Relaxed point defects in Sc4InN3 (P63/mmc)

Each is one defect in a periodic cell, named by the atoms that it adds and removes. Nearby atoms may have rearranged, and its site needn't be the most stable one. Unless it was free, the lattice is the bulk crystal's, which may come from another functional.

One interstitial He atom (HeIn14N42Sc56), relaxed in r2SCAN with the lattice free:
113
Lattice="6.4547 5.5899 0 1.6137 -8.3849 0 0 0 -25.2339" pbc="T T T"
Sc 1.622 -6.527 -23.989
Sc 3.228 -3.723 -23.988
Sc 6.452 -3.728 -23.988
Sc 1.615 -0.922 -23.989
Sc 4.844 -0.934 -23.988
Sc 3.218 1.859 -23.989
Sc 6.455 1.863 -23.984
N 1.614 0.932 -22.668
N 1.616 -4.652 -22.596
N 4.835 -4.655 -22.598
N 3.233 -1.859 -22.598
N 6.455 -1.87 -22.598
N 4.845 0.926 -22.596
N 6.448 3.726 -22.596
Sc 3.226 -5.575 -21.486
Sc 1.615 -2.784 -21.472
Sc 4.841 -2.795 -21.474
Sc 8.056 -2.804 -21.486
Sc 3.241 -0.006 -21.486
Sc 6.464 -0.007 -21.472
Sc 4.83 2.79 -21.472
He 1.614 0.932 -20.429
In 1.468 -6.427 -18.854
In 3.243 -3.762 -18.933
In 6.478 -3.695 -18.933
In 1.605 -1.105 -18.854
In 4.802 -0.927 -18.933
In 3.382 1.942 -18.854
In 6.455 1.863 -18.915
Sc 3.228 -5.595 -16.38
Sc 1.618 -2.812 -16.353
Sc 4.841 -2.795 -16.383
Sc 0.004 0.003 -16.38
Sc 3.223 0.002 -16.38
Sc 6.437 0.005 -16.353
Sc 4.854 2.807 -16.353
N 4.841 -4.655 -15.25
N 3.23 -1.865 -15.25
N 6.452 -1.865 -15.25
N 1.614 0.932 -15.259
N 1.614 -4.668 -15.242
N 4.833 0.936 -15.242
N 6.463 3.731 -15.242
Sc 1.613 -6.521 -13.861
Sc 3.232 -3.729 -13.86
Sc 6.455 -3.722 -13.86
Sc 1.614 -0.933 -13.861
Sc 4.837 -0.934 -13.86
Sc 3.228 1.864 -13.861
Sc 6.455 1.863 -13.85
N 3.228 -5.591 -12.606
N 1.614 -2.795 -12.604
N 4.841 -2.795 -12.605
N 0.001 0.001 -12.606
N 3.226 0 -12.606
N 6.455 -0.001 -12.604
N 4.84 2.795 -12.604
Sc 1.614 -4.658 -11.354
Sc 4.842 -4.658 -11.355
Sc 3.227 -1.864 -11.355
Sc 6.454 -1.862 -11.355
Sc 1.614 0.932 -11.356
Sc 4.84 0.931 -11.354
Sc 6.454 3.727 -11.354
N 1.614 -6.522 -9.961
N 3.227 -3.727 -9.961
N 6.455 -3.726 -9.961
N 1.614 -0.932 -9.961
N 4.841 -0.932 -9.961
N 3.227 1.863 -9.961
N 6.455 1.863 -9.961
Sc 3.228 -5.59 -8.844
Sc 1.614 -2.795 -8.844
Sc 4.841 -2.795 -8.844
Sc 0 0 -8.844
Sc 3.227 0 -8.844
Sc 6.455 0 -8.844
Sc 4.841 2.795 -8.844
In 1.614 -4.658 -6.308
In 4.841 -4.659 -6.308
In 3.227 -1.862 -6.308
In 6.456 -1.863 -6.308
In 1.614 0.932 -6.309
In 4.841 0.932 -6.308
In 6.455 3.726 -6.308
Sc 3.227 -5.59 -3.773
Sc 1.613 -2.796 -3.773
Sc 4.841 -2.795 -3.772
Sc 0.001 0 -3.773
Sc 3.227 0.001 -3.773
Sc 6.454 0.001 -3.773
Sc 4.842 2.795 -3.773
N 1.613 -6.521 -2.655
N 3.228 -3.726 -2.656
N 6.454 -3.726 -2.656
N 1.613 -0.933 -2.655
N 4.841 -0.932 -2.656
N 3.229 1.864 -2.655
N 6.455 1.863 -2.656
Sc 1.614 -4.66 -1.26
Sc 4.839 -4.659 -1.26
Sc 3.227 -1.862 -1.26
Sc 6.456 -1.864 -1.26
Sc 1.614 0.932 -1.267
Sc 4.839 0.932 -1.26
Sc 6.456 3.728 -1.26
N 3.228 -5.587 -0.016
N 1.612 -2.795 -0.012
N 4.841 -2.795 -0.01
N 8.065 -2.797 -0.016
N 3.23 -0.002 -0.016
N 6.455 0.001 -0.012
N 4.842 2.794 -0.012
